Relaxed crystal structures

Ti2MoSb2 (I4/mmm), relaxed in r2SCAN:
{"group": "I4/mmm", "cell": {"a": 3.37, "c": 18.719}, "sites": [["Mo", "2a", 0, 0, 0], ["Ti", "4e", 0, 0, 0.4244], ["Sb", "4e", 0, 0, 0.1611]]}

Ti2MoPb2 (P4/mmm), relaxed in r2SCAN:
{"group": "P4/mmm", "cell": {"a": 3.29, "c": 9.891}, "sites": [["Mo", "1a", 0, 0, 0], ["Ti", "2h", 0.5, 0.5, 0.1418], ["Pb", "2g", 0, 0, 0.342]]}

Ti2MoBi (I4/mmm), relaxed in r2SCAN:
{"group": "I4/mmm", "cell": {"a": 3.138, "c": 34.506}, "sites": [["Bi", "4e", 0, 0, 0.0642], ["Ti", "4e", 0, 0, 0.3709], ["Ti", "4e", 0, 0, 0.1808], ["Mo", "4e", 0, 0, 0.2715]]}
